Relaxed structures: amorphous SiO2/HfO2 with an oxide layer of 50% Ti and 50% W

Each slab has the added oxide between SiO2 below and HfO2 above. Learned potentials melted, quenched and relaxed it. DFT then relaxed only its middle, for up to 12 steps.

A slab (Hf24O116Si24Ti4W4), relaxed in r2SCAN:
172
Lattice="10.5 0 0 0 10.5 0 0 0 30" pbc="T T F"
O 1.498 8.148 5.247
O 9.318 9.075 5.349
O 4.139 8.991 5.377
O 6.758 9.815 5.617
O 3.448 6.298 5.667
Si 2.994 7.885 5.85
Si 0.307 8.926 6.038
O 0.81 10.486 6.141
Si 5.265 9.789 6.303
Si 8.231 9.89 6.275
O 5.073 0.924 6.477
O 8.931 0.849 6.667
O 4.364 3.748 6.708
O 0.397 2.699 6.919
Si 3.603 5.219 6.928
Si 0.012 1.104 7.03
Si 4.455 2.186 7.314
O 2.082 4.79 7.358
O 2.952 1.601 7.513
O 2.825 8.132 7.458
O 10.45 8.149 7.457
O 5.263 8.869 7.68
O 8.076 9.159 7.708
Si 1.056 3.74 8.028
O 4.382 6.175 8.036
O 8.307 6.559 8.128
Si 4.171 7.804 8.316
Si 9.045 8.014 8.286
O 0.596 0.721 8.528
O 5.297 2.321 8.713
Si 2.056 1.378 8.846
O 6.665 4.502 8.828
O 10.365 4.466 8.835
O 1.789 2.929 9.244
Si 7.625 5.762 9.401
O 7.785 2.188 9.553
Si 6.426 3.065 9.567
O 3.597 7.862 9.832
O 9.273 8.184 9.859
O 2.908 0.671 9.994
O 1.137 6.451 10.153
Si 10.486 5.226 10.302
O 6.583 6.671 10.284
O 1.241 9.028 10.254
O 8.859 5.47 10.443
O 9.579 0.144 10.499
Si 2.131 7.693 10.546
Si 10.198 9.178 10.713
Ti 8.321 1.268 11.02
O 6.008 3.035 11.17
Si 2.747 1.059 11.554
O 0.499 4.503 11.641
Si 6.291 7.044 11.844
O 7.134 0.141 11.86
O 1.198 1.187 11.913
O 3.549 2.416 11.859
O 5.657 8.569 11.856
O 9.259 2.313 12.147
O 2.519 7.759 12.138
O 10.102 8.751 12.255
O 3.412 10.276 12.327
Si 5.029 2.709 12.454
O 5.128 6.152 12.487
O 7.624 7.029 12.742
Si 0.046 1.724 12.937
W 5.812 10.021 13.006
O 5.421 1.329 13.246
Si 2.827 8.965 13.167
O 2.897 5.273 13.504
O 5.099 3.845 13.553
Hf 1.011 4.788 13.552
O 10.026 0.437 13.747
Si 10.388 9.374 13.725
Si 4.492 5.347 13.755
O 0.733 2.786 13.917
O 10.308 6.263 13.94
O 1.492 9.253 14.02
Ti 8.682 7 14.241
O 4.123 8.864 14.157
O 6.715 9.547 14.346
O 9.393 8.617 14.715
O 3.038 1.903 14.81
O 9.147 4.043 14.925
O 4.937 5.911 15.197
O 7.74 6.333 15.631
O 1.453 4.374 15.718
W 1.855 2.533 15.873
O 8.388 1.058 16.015
O 2.66 7.001 16.047
Ti 3.883 8.281 16.064
O 0.581 1.27 16.301
W 8.635 4.582 16.472
O 6.903 4.109 16.617
Hf 5.888 5.86 17.024
O 2.98 9.417 16.982
O 9.783 6.078 17.064
W 9.519 0.625 17.202
Hf 1.314 6.099 17.159
O 9.441 9.368 17.183
O 5.311 7.874 17.255
O 2.737 2.578 17.396
O 9.464 3.45 17.62
O 7.514 6.319 18.31
O 0.848 7.699 18.359
Hf 9.134 7.687 18.441
O 2.039 5.027 18.495
O 4.869 5.269 18.595
O 8.62 1.124 18.721
O 0.837 10.499 18.778
Hf 2.29 9.09 18.939
O 7.582 9.062 19.049
O 4.306 10.079 19.062
O 7.427 3.702 19.283
Hf 5.635 8.511 19.315
O 4.608 2.646 19.391
Hf 2.553 3.308 19.371
O 0.637 2.636 19.481
O 3.645 7.587 19.619
Ti 9.328 3.031 19.679
Si 6.07 3.121 19.944
O 9.134 7.001 20.223
Hf 7.721 5.688 20.43
Hf 4.248 5.884 20.448
Hf 7.932 0.122 20.508
Hf 0.73 0.783 20.622
Hf 4.398 0.797 20.603
O 6.385 1.678 20.637
O 6.049 6.955 20.576
O 2.607 1.723 20.709
O 9.316 4.391 20.868
O 2.848 4.503 20.935
O 2.333 9.733 20.886
O 9.31 1.741 20.951
O 5.856 4.369 20.998
O 5.983 9.731 20.983
O 9.63 9.747 20.977
O 0.777 0.38 22.645
O 4.263 0.372 22.64
O 7.782 0.374 22.645
O 0.779 5.629 22.64
O 4.279 5.625 22.643
O 7.761 5.628 22.645
O 0.773 3.106 22.843
O 4.272 3.096 22.826
O 7.767 3.102 22.832
O 4.276 8.348 22.834
O 0.777 8.352 22.832
O 7.779 8.352 22.842
Hf 2.525 4.219 23.123
Hf 6.018 4.221 23.128
Hf 9.52 4.217 23.125
Hf 2.526 9.47 23.125
Hf 6.025 9.463 23.124
Hf 9.529 9.471 23.131
Hf 0.774 1.633 24.229
Hf 4.269 1.632 24.221
Hf 7.77 1.635 24.223
Hf 0.777 6.885 24.223
Hf 4.275 6.882 24.227
Hf 7.774 6.881 24.229
O 2.521 0.341 24.601
O 6.02 0.341 24.587
O 9.527 0.343 24.602
O 2.527 5.592 24.595
O 6.02 5.59 24.605
O 9.522 5.592 24.591
O 2.527 2.784 24.652
O 6.017 2.782 24.652
O 9.516 2.782 24.651
O 2.525 8.034 24.653
O 6.024 8.031 24.654
O 9.53 8.032 24.654

A slab (Hf24O116Si24Ti4W4), relaxed in r2SCAN:
172
Lattice="10.5 0 0 0 10.5 0 0 0 30" pbc="T T F"
O 9.98 6.447 5.253
O 8.835 9.25 5.274
O 1.002 4.284 5.599
O 8.344 1.584 5.681
Si 9.176 7.733 5.892
O 3.7 4.014 6.017
O 8.813 4.104 5.995
O 5.351 8.254 6.048
O 4.013 0.08 6.055
O 2.123 1.965 6.12
Si 10.143 5.045 6.094
O 7.734 7.048 6.084
Si 8.335 0.041 6.203
O 6.27 3.27 6.265
Si 2.203 3.553 6.425
Si 7.845 2.907 6.516
O 1.362 9.98 6.479
O 6.756 10.362 6.542
O 5.545 5.747 6.635
Si 2.582 0.539 6.707
Si 5.262 9.753 6.671
Si 5.084 4.227 6.833
Si 6.294 7.138 6.765
O 10.095 8.07 7.188
O 9.394 0.018 7.458
Si 0.196 9.522 7.544
O 10.331 5.324 7.696
O 1.98 3.914 8.013
O 7.871 2.614 8.131
O 2.798 0.661 8.307
O 6.611 7.559 8.312
O 4.989 9.603 8.258
O 4.756 4.007 8.403
Si 0.583 4.335 8.743
O 10.26 2.956 8.915
O 0.914 9.46 8.993
Si 6.024 8.757 9.213
Si 8.747 2.684 9.498
Si 2.352 10.098 9.485
O 3.623 5.988 9.653
O 7.145 9.789 9.675
Si 4.035 4.4 9.788
O 3.044 8.68 9.864
O 0.879 5.069 10.134
O 8.671 1.288 10.303
O 2.905 3.303 10.273
O 8.283 3.876 10.529
Si 3.833 7.401 10.454
O 5.352 7.982 10.453
O 2.54 0.612 10.736
Si 8.081 10.378 10.835
O 5.126 4.258 10.986
O 0.947 7.512 11.236
O 9.213 9.309 11.203
Si 2.684 2.109 11.355
Si 0.494 5.963 11.411
O 9.369 6.041 11.461
Si 8.399 4.815 11.869
O 3.526 6.985 11.974
O 7.207 0.014 12.207
O 4.038 2.192 12.29
O 1.408 2.282 12.332
Si 5.173 3.356 12.323
Ti 10.496 8.646 12.274
O 6.603 2.587 12.404
O 7.076 5.485 12.521
O 0.977 10.094 12.706
O 1.1 5.432 12.829
O 9.156 4.074 13.094
O 9.237 1.446 13.289
O 4.089 9.152 13.282
Si 3.889 7.501 13.444
Ti 7.209 1.288 13.464
Ti 0.839 1.103 13.645
O 5.082 4.296 13.647
O 10.263 7.669 13.805
Si 6.156 5.531 13.876
O 5.313 6.917 13.919
Si 9.241 2.86 14.133
Ti 0.987 6.434 14.366
O 2.615 7.281 14.393
O 5.71 0.786 14.468
O 2.617 0.938 14.46
W 4.099 10.43 14.582
O 7.814 2.672 14.915
O 0.144 2.824 14.921
O 0.105 0.139 15.161
O 7.011 5.347 15.238
O 0.638 5.48 15.869
O 3.911 5.536 15.992
O 4.032 9.517 15.998
O 2.465 3.177 16.368
Hf 7.326 3.986 16.637
O 0.038 8.456 16.746
O 5.432 3.334 16.811
Hf 0.468 3.73 16.823
W 0.086 10.158 16.875
W 3.827 4.153 16.968
O 9.11 3.357 17.069
O 5.464 0.805 17.248
O 1.811 0.228 17.296
O 8.896 0.334 17.315
O 7.463 4.902 18.474
O 0.767 2.519 18.632
O 3.344 4.853 18.593
O 0.246 5.003 18.609
O 7.701 7.653 18.713
O 3.804 2.326 18.813
O 7.052 2.277 18.825
O 3.231 7.602 18.764
W 5.4 1.156 18.903
O 0.182 7.48 19.084
O 0.092 10.473 19.064
Hf 2.054 0.92 19.19
Hf 8.988 6.221 19.155
Hf 1.852 6.303 19.247
Hf 8.626 0.797 19.265
O 4.096 10.403 19.46
O 6.704 10.371 19.527
Hf 0.266 3.575 20.329
Hf 7.135 3.746 20.326
Hf 7.239 8.544 20.366
Hf 3.611 8.625 20.367
Hf 3.761 3.672 20.462
O 5.431 4.717 20.484
Hf 0.159 8.91 20.479
O 8.969 4.721 20.564
O 1.947 4.766 20.646
O 1.942 9.911 20.57
O 9.065 2.189 20.69
O 8.845 9.864 20.664
O 5.422 2.181 20.821
O 5.42 7.81 20.85
O 1.956 2.196 20.867
O 8.908 7.341 20.926
O 1.937 7.419 20.949
O 0.189 3.354 22.523
O 3.688 3.352 22.527
O 7.192 3.357 22.529
O 0.194 8.603 22.536
O 3.703 8.606 22.534
O 7.198 8.608 22.539
O 0.194 0.829 22.718
O 3.694 0.83 22.724
O 7.194 0.833 22.73
O 0.194 6.082 22.722
O 3.694 6.083 22.721
O 7.194 6.084 22.729
Hf 1.943 1.948 23.008
Hf 5.443 1.948 23.015
Hf 8.945 1.948 23.011
Hf 1.945 7.199 23.016
Hf 5.445 7.2 23.021
Hf 8.945 7.202 23.021
Hf 0.192 4.612 24.106
Hf 3.69 4.613 24.108
Hf 7.192 4.613 24.113
Hf 0.196 9.866 24.114
Hf 3.695 9.864 24.116
Hf 7.196 9.866 24.12
O 1.942 0.516 24.539
O 5.442 0.516 24.544
O 8.949 0.517 24.541
O 1.941 3.323 24.477
O 5.441 3.323 24.482
O 8.943 3.324 24.48
O 1.943 5.762 24.537
O 5.44 5.762 24.544
O 8.945 5.763 24.541
O 1.947 8.574 24.485
O 5.446 8.576 24.49
O 8.946 8.575 24.493

A slab (Hf24O116Si24Ti4W4), relaxed in r2SCAN:
172
Lattice="10.5 0 0 0 10.5 0 0 0 30" pbc="T T F"
O 6.786 10.088 5.323
O 9.535 0.22 5.528
O 4.285 0.281 5.516
O 1.712 0.873 5.451
O 4.627 8.132 5.582
O 4.343 5.45 5.83
O 7.779 2.079 5.882
O 3.583 2.873 5.875
O 2.183 6.984 5.898
Si 5.308 9.598 5.934
Si 8.001 0.454 6.061
Si 3.167 1.306 6.084
O 9.868 6.897 6.207
Si 0.483 0.132 6.263
Si 3.774 6.914 6.294
O 8.024 4.979 6.474
O 0.832 9.074 6.536
Si 4.42 4.039 6.658
Si 0.841 7.464 6.685
Si 7.532 3.424 6.806
O 5.934 3.531 6.864
Si 8.569 6.41 7.097
O 7.524 7.674 7.339
O 5.565 9.463 7.531
O 7.997 10.326 7.59
O 0.487 0.898 7.71
O 3.092 1.121 7.689
O 3.866 6.94 7.938
Si 7.041 9.083 8.092
O 8.294 2.97 8.158
O 3.903 4.361 8.172
O 1.005 6.893 8.209
O 9.058 6.115 8.607
Si 1.804 0.98 8.654
Si 3.947 5.738 9.045
Si 10.473 6.398 9.362
O 6.318 1.545 9.456
Si 7.684 2.205 9.456
O 2.21 10.145 9.468
O 1.41 2.117 9.709
O 6.841 8.859 9.658
O 5.317 5.798 9.935
O 0.486 5.049 10.122
O 2.849 5.924 10.189
O 10.441 7.589 10.452
O 8.672 2.274 10.701
O 4.443 9.605 10.91
Si 2.884 10.05 10.938
Si 5.989 9.11 11.02
Si 1.817 5.06 11.069
Si 1.683 2.208 11.307
O 2.439 3.622 11.449
Si 5.779 6.067 11.457
O 2.677 0.986 11.695
O 7.135 5.231 11.66
Si 0.327 8.574 11.675
O 1.89 9.004 11.653
O 9.636 9.675 11.667
O 5.946 7.645 11.765
O 6.923 10.079 11.892
O 0.293 2.268 12.137
Si 9.176 2.265 12.267
O 9.588 5.692 12.461
O 1.62 5.758 12.499
O 4.738 5.558 12.666
Si 8.358 9.983 12.657
Si 8.18 5.073 12.903
O 8.682 0.996 13.137
O 8.501 3.496 13.056
O 0.286 7.88 13.129
Si 0.313 6.274 13.316
O 8.18 8.874 13.804
O 7.635 5.905 14.159
W 4.292 5.517 14.475
O 2.855 6.418 14.818
O 5.517 9.004 14.836
O 1.406 2.288 14.91
O 0.335 6.088 14.895
Hf 7.147 7.686 14.967
O 4.247 3.874 15.177
O 6.862 2.459 15.402
O 5.462 6.413 15.414
Ti 1.231 7.575 15.69
O 2.794 8.954 15.738
O 10.373 8.754 15.763
O 4.292 0.935 15.976
W 4.39 9.649 16.078
O 7.757 0.028 16.216
O 9.315 3.14 16.177
W 0.655 2.438 16.427
Ti 5.336 2.672 16.388
O 9.857 0.91 16.499
W 8.101 1.764 16.644
O 7.618 7.96 16.847
O 1.223 4.03 17.105
Hf 9.245 9.387 17.19
O 1.297 7.213 17.344
O 5.98 3.97 17.393
O 1.599 1.394 17.632
O 6.239 1.431 17.569
O 5.029 9.063 17.631
O 8.392 2.112 18.529
O 10.222 10.387 18.738
O 3.485 3.121 18.765
O 5.431 6.244 18.81
O 9.641 8.039 18.782
O 7.881 6.137 18.921
Hf 6.703 7.85 18.853
O 7.599 9.775 18.926
Hf 1.844 4.321 19.039
O 2.781 6.162 19.016
Hf 6.577 4.606 19.201
O 2.159 9.571 19.177
Ti 6.655 0.955 19.332
Hf 1.246 7.605 19.337
Ti 1.196 0.814 19.415
O 0.519 2.807 19.596
O 0.369 5.681 19.678
O 6.23 2.683 19.872
O 5.039 0.592 20.077
O 5.129 8.216 20.256
Hf 4.137 6.327 20.434
Hf 9.193 6.367 20.436
Hf 9.239 9.56 20.419
Hf 9.261 2.457 20.461
Hf 4.242 2.736 20.505
Hf 3.696 9.637 20.481
O 8.29 4.35 20.732
O 2.657 1.02 20.844
O 5.242 4.635 20.754
O 7.794 7.942 20.833
O 10.45 0.778 20.909
O 7.901 0.882 20.889
O 2.696 4.306 20.952
O 2.67 7.831 20.967
O 10.495 8.011 20.986
O 3.799 2.662 22.576
O 9.05 2.658 22.573
O 3.8 6.161 22.575
O 9.049 6.157 22.573
O 3.799 9.659 22.575
O 9.048 9.657 22.573
O 1.271 2.658 22.772
O 6.522 2.658 22.77
O 1.271 6.16 22.77
O 6.52 6.158 22.768
O 1.271 9.66 22.771
O 6.52 9.658 22.769
Hf 2.383 0.909 23.059
Hf 7.633 0.908 23.055
Hf 2.384 4.411 23.059
Hf 7.635 4.408 23.055
Hf 2.385 7.91 23.058
Hf 7.633 7.909 23.056
Hf 5.048 2.658 24.16
Hf 10.296 2.658 24.159
Hf 5.047 6.157 24.159
Hf 10.296 6.157 24.159
Hf 5.048 9.657 24.16
Hf 10.298 9.657 24.16
O 3.75 0.911 24.533
O 8.999 0.911 24.531
O 3.75 4.415 24.535
O 9 4.41 24.532
O 3.751 7.911 24.534
O 9 7.909 24.531
O 0.942 0.907 24.583
O 6.192 0.908 24.582
O 0.941 4.408 24.581
O 6.192 4.407 24.581
O 0.942 7.908 24.583
O 6.193 7.907 24.579

A slab (Hf24O116Si24Ti4W4), relaxed in r2SCAN:
172
Lattice="10.5 0 0 0 10.5 0 0 0 29" pbc="T T F"
O 10.209 9.089 5.015
O 7.659 10.104 5.005
O 9.969 1.146 5.102
O 5.818 1.536 5.12
O 5.078 9.391 5.08
O 4.571 6.675 5.196
O 2.568 8.235 5.215
O 1.618 2.688 5.365
Si 9.177 10.267 5.535
Si 6.171 0 5.581
O 4.926 4.071 5.566
O 2.42 5.132 5.606
Si 4.148 8.184 5.669
Si 1.2 8.951 5.729
O 1.77 10.483 5.741
O 7.561 3.459 5.754
Si 0.911 1.338 5.871
Si 6.017 2.934 5.959
Si 4.015 5.354 5.984
Si 1.333 4.062 6.2
O 10.188 4.301 6.207
Si 8.727 3.839 6.844
O 0.701 8.116 7.033
O 6.209 0.022 7.211
O 9.097 10.41 7.175
O 4.386 8.223 7.292
O 0.667 1.459 7.471
O 5.759 2.565 7.53
O 4.184 5.686 7.593
O 1.819 3.884 7.721
O 8.077 5.046 7.705
O 8.884 2.545 7.817
Si 9.695 1.157 8.061
Si 5.887 1.155 8.321
Si 4.749 7.035 8.352
O 6.361 6.863 8.562
Si 0.97 7.788 8.568
O 4.301 0.954 8.731
O 1.533 6.266 8.809
Si 7.152 5.493 9.001
Si 1.905 4.707 9.11
O 2.039 8.865 9.155
O 6.054 4.345 9.398
O 10.121 7.952 9.419
O 6.762 0.893 9.641
O 9.813 0.914 9.606
O 3.382 4.458 9.721
O 4.211 7.578 9.779
Si 3.737 1.197 10.217
O 0.914 4.048 10.231
Si 4.789 3.99 10.349
Si 3.151 8.696 10.312
O 8.05 9.212 10.3
O 7.961 5.773 10.384
O 2.268 1.809 10.451
O 4.714 2.414 10.791
Si 9.481 8.589 10.751
O 3.69 10.152 10.803
Si 7.257 10.491 10.913
Si 9.844 0.801 11.213
Si 1.381 2.896 11.292
O 10.375 9.776 11.431
O 4.969 4.94 11.638
O 2.499 7.932 11.607
O 8.319 0.917 11.73
O 0.161 2.003 11.87
Si 8.071 6.359 11.907
O 9.252 7.458 11.872
O 6.2 9.957 11.985
O 6.677 6.994 12.485
O 2.08 3.544 12.591
O 8.518 5.236 13.007
Ti 5.241 5.866 13.1
O 1.978 9.908 13.326
O 4.469 7.784 13.478
W 2.565 8.208 13.451
Ti 5.888 9.145 13.618
O 3.602 5.502 13.907
O 6.239 4.559 13.954
O 1.348 7.159 13.978
O 3.842 2.325 14.214
Ti 2.832 3.949 14.223
O 4.721 10.345 14.239
O 9.242 3.353 14.493
Hf 2.929 0.552 14.757
W 7.95 4.71 14.75
O 10.136 9.315 14.832
O 7.098 8.854 14.895
O 0.847 1.277 15.23
O 7.786 6.364 15.346
O 2.915 8.916 15.438
O 1.434 4.007 15.477
Ti 10.41 2.847 15.814
Hf 5.185 2.422 15.883
O 6.488 0.961 16.061
O 6.92 3.712 16.082
O 3.935 4.035 16.159
W 10.152 10.377 16.161
O 5.27 7.604 16.293
O 9.156 1.504 16.432
O 3.467 1.269 16.545
O 9.193 4.595 16.573
Hf 7.379 7.972 16.716
O 2.792 6.491 16.792
W 3.677 7.998 16.918
O 8.665 9.687 17.111
O 1.001 10.076 17.297
Hf 2.443 4.246 17.393
O 9.032 7.112 17.55
O 0.745 2.848 17.673
Hf 7.348 0.727 17.76
Si 9.661 5.672 17.764
O 5.841 2.504 17.938
O 0.777 5.675 17.936
O 3.51 9.638 17.924
O 6.566 5.932 17.995
O 6.382 9.399 18.005
Hf 7.336 4.036 18.121
Hf 2.34 0.847 18.371
O 3.162 2.753 18.618
O 8.402 2.281 18.793
O 4.131 7.613 18.791
O 9.07 4.772 19.019
O 3.453 5.244 19.066
Hf 5.312 6.122 19.538
Hf 5.01 9.472 19.527
Hf 10.255 2.771 19.558
Hf 4.829 2.346 19.687
Hf 1.729 6.107 19.694
O 3.706 0.633 19.85
O 0.908 1.157 19.813
O 6.223 0.762 19.863
O 6.105 4.167 19.938
O 1.034 4.243 20.143
O 1.378 7.875 20.138
O 6.16 7.838 20.162
O 5.002 2.565 21.722
O 10.252 2.562 21.718
O 5.005 6.063 21.721
O 10.257 6.065 21.72
O 5.005 9.566 21.722
O 10.255 9.567 21.721
O 2.28 2.564 21.92
O 7.531 2.563 21.917
O 2.284 6.063 21.918
O 7.533 6.064 21.915
O 2.283 9.564 21.918
O 7.532 9.564 21.924
Hf 1.169 0.813 22.203
Hf 6.42 0.814 22.207
Hf 1.17 4.314 22.204
Hf 6.419 4.314 22.204
Hf 1.172 7.814 22.204
Hf 6.421 7.813 22.206
Hf 3.755 2.563 23.309
Hf 9.007 2.562 23.305
Hf 3.757 6.062 23.308
Hf 9.006 6.062 23.305
Hf 3.757 9.564 23.307
Hf 9.009 9.563 23.309
O 2.612 0.814 23.731
O 5.053 0.815 23.68
O 7.863 0.815 23.733
O 10.305 0.815 23.677
O 2.61 4.314 23.733
O 5.053 4.312 23.678
O 7.861 4.314 23.728
O 10.302 4.313 23.675
O 2.613 7.814 23.73
O 5.054 7.812 23.678
O 7.863 7.811 23.732
O 10.304 7.815 23.676

A slab (Hf24O116Si24Ti4W4), relaxed in r2SCAN:
172
Lattice="10.5 0 0 0 10.5 0 0 0 30" pbc="T T F"
O 7.376 3.233 5.037
O 6.539 0.26 5.445
Si 7.037 1.801 5.822
O 9.09 5.178 5.937
O 6.461 5.6 5.991
Si 7.638 4.477 6.078
O 8.537 1.467 6.35
O 10.352 9.984 6.406
O 4.227 7.091 6.451
O 6.605 8.215 6.509
O 0.634 2.072 6.63
O 5.668 2.308 6.562
O 10.481 7.232 6.665
Si 6.073 9.755 6.661
Si 5.798 6.813 6.82
O 4.453 9.65 6.798
Si 9.944 0.983 6.936
O 2.06 8.692 6.932
O 3.15 3.108 7.027
O 0.946 4.693 7.039
Si 10.15 5.696 7.062
Si 0.469 8.68 7.182
Si 3.575 8.362 7.268
Si 1.544 3.213 7.368
O 7.687 3.846 7.576
Si 4.573 2.698 7.688
O 6.627 10.364 8.077
O 5.784 6.479 8.427
O 9.738 0.863 8.537
O 4.537 1.378 8.644
O 5.279 3.87 8.602
O 9.519 5.755 8.556
O 0.088 8.867 8.764
O 3.736 7.984 8.857
O 1.504 2.949 8.956
Si 6.876 3.673 8.96
Si 5.978 0.838 9.209
O 6.985 2.111 9.414
Si 4.8 7.007 9.605
Si 10.388 10.294 9.598
O 7.51 4.662 10.025
Si 8.81 5.637 9.996
O 1.252 0.56 10.086
Si 1.64 2.118 10.328
O 3.954 5.815 10.299
O 8.265 7.066 10.478
O 5.825 0.082 10.611
O 5.728 7.71 10.729
O 3.145 2.323 10.882
O 9.504 10.024 10.923
O 9.808 5.073 11.103
O 0.669 2.827 11.434
Si 7.104 7.447 11.538
O 1.765 5.28 11.686
Si 3.343 5.58 11.771
Si 0.469 4.362 11.923
O 5.543 2.311 12.003
Si 6.088 0.787 12.054
Si 3.991 2.71 12.209
O 7.654 8.731 12.32
Si 8.659 9.998 12.308
O 7.654 0.764 12.383
O 2.45 9.882 12.406
O 3.991 4.29 12.507
O 3.675 6.9 12.623
O 6.851 6.291 12.675
O 8.352 3.177 12.858
O 5.198 0.016 13.158
O 3.363 1.834 13.422
O 0.089 4.319 13.528
O 9.542 10.022 13.668
W 3.369 10.436 13.706
Si 3.683 7.239 14.205
W 9.087 3.501 14.342
Ti 6.692 6.052 14.454
O 3.954 8.811 14.502
O 2.112 7.019 14.621
O 4.916 6.391 14.868
O 2.194 0.224 15.14
O 9.128 1.847 15.096
O 7.781 4.554 15.058
O 7.784 7.229 15.143
Ti 9.494 0.001 15.449
O 4.795 2.953 15.824
O 0.112 8.945 16.014
O 0.063 3.851 16.109
Ti 1.225 7.307 16.172
O 8.122 9.795 16.248
O 2.133 5.633 16.686
Hf 8.491 7.905 16.882
Hf 1.718 10.154 16.975
O 2.354 8.294 17.076
O 10.142 6.627 17.203
O 10.478 0.707 17.287
W 4.642 2.083 17.282
O 2.424 2.812 17.256
W 1.314 4.198 17.298
O 3.499 0.621 17.583
O 6.308 1.442 17.602
O 6.876 7.11 17.772
O 0.244 4.453 18.829
O 4.546 2.923 18.888
O 9.035 8.082 18.926
O 2.635 4.817 19.117
O 4.332 7.997 19.112
O 1.527 10.155 19.181
O 8.358 10.394 19.236
Hf 10.151 0.924 19.273
Si 6.662 6.527 19.254
O 5.271 5.638 19.416
Hf 10.096 6.431 19.371
O 8.075 5.58 19.47
O 1.51 7.197 19.487
Hf 6.83 1.118 19.607
O 4.951 0.272 19.688
O 8.776 2.37 19.718
Ti 3.326 6.603 19.714
Hf 3.048 1.152 19.781
O 1.159 2.159 19.89
O 6.698 7.768 20.394
O 6.516 2.728 20.733
Hf 1.609 3.985 20.653
Hf 4.905 4.035 20.741
Hf 4.899 9.025 20.739
Hf 8.489 8.966 20.729
Hf 8.257 4.005 20.818
Hf 1.408 8.794 20.85
O 3.295 2.696 21.042
O 10.126 7.706 21.102
O 10.202 10.308 21.116
O 10.189 4.922 21.178
O 3.216 7.805 21.242
O 3.252 5.262 21.328
O 6.797 10.248 21.257
O 3.057 10.314 21.267
O 6.63 5.075 21.408
O 1.439 3.921 22.925
O 4.934 3.921 22.924
O 8.436 3.926 22.919
O 1.434 9.172 22.922
O 4.942 9.173 22.92
O 8.433 9.174 22.922
O 1.435 1.197 23.122
O 4.939 1.197 23.116
O 8.437 1.202 23.107
O 1.439 6.446 23.118
O 4.936 6.449 23.114
O 8.436 6.449 23.115
Hf 3.186 0.084 23.405
Hf 6.689 0.081 23.405
Hf 10.184 0.084 23.406
Hf 3.187 5.332 23.41
Hf 6.685 5.333 23.405
Hf 10.186 5.335 23.405
Hf 1.436 2.67 24.509
Hf 4.938 2.666 24.507
Hf 8.436 2.668 24.501
Hf 1.437 7.918 24.505
Hf 4.938 7.918 24.505
Hf 8.435 7.918 24.506
O 3.188 1.519 24.933
O 6.691 1.517 24.93
O 10.182 1.52 24.933
O 3.186 3.96 24.884
O 6.685 3.959 24.875
O 10.185 3.962 24.877
O 3.188 6.77 24.933
O 6.685 6.768 24.932
O 10.186 6.77 24.931
O 3.187 9.211 24.874
O 6.686 9.21 24.881
O 10.181 9.211 24.878
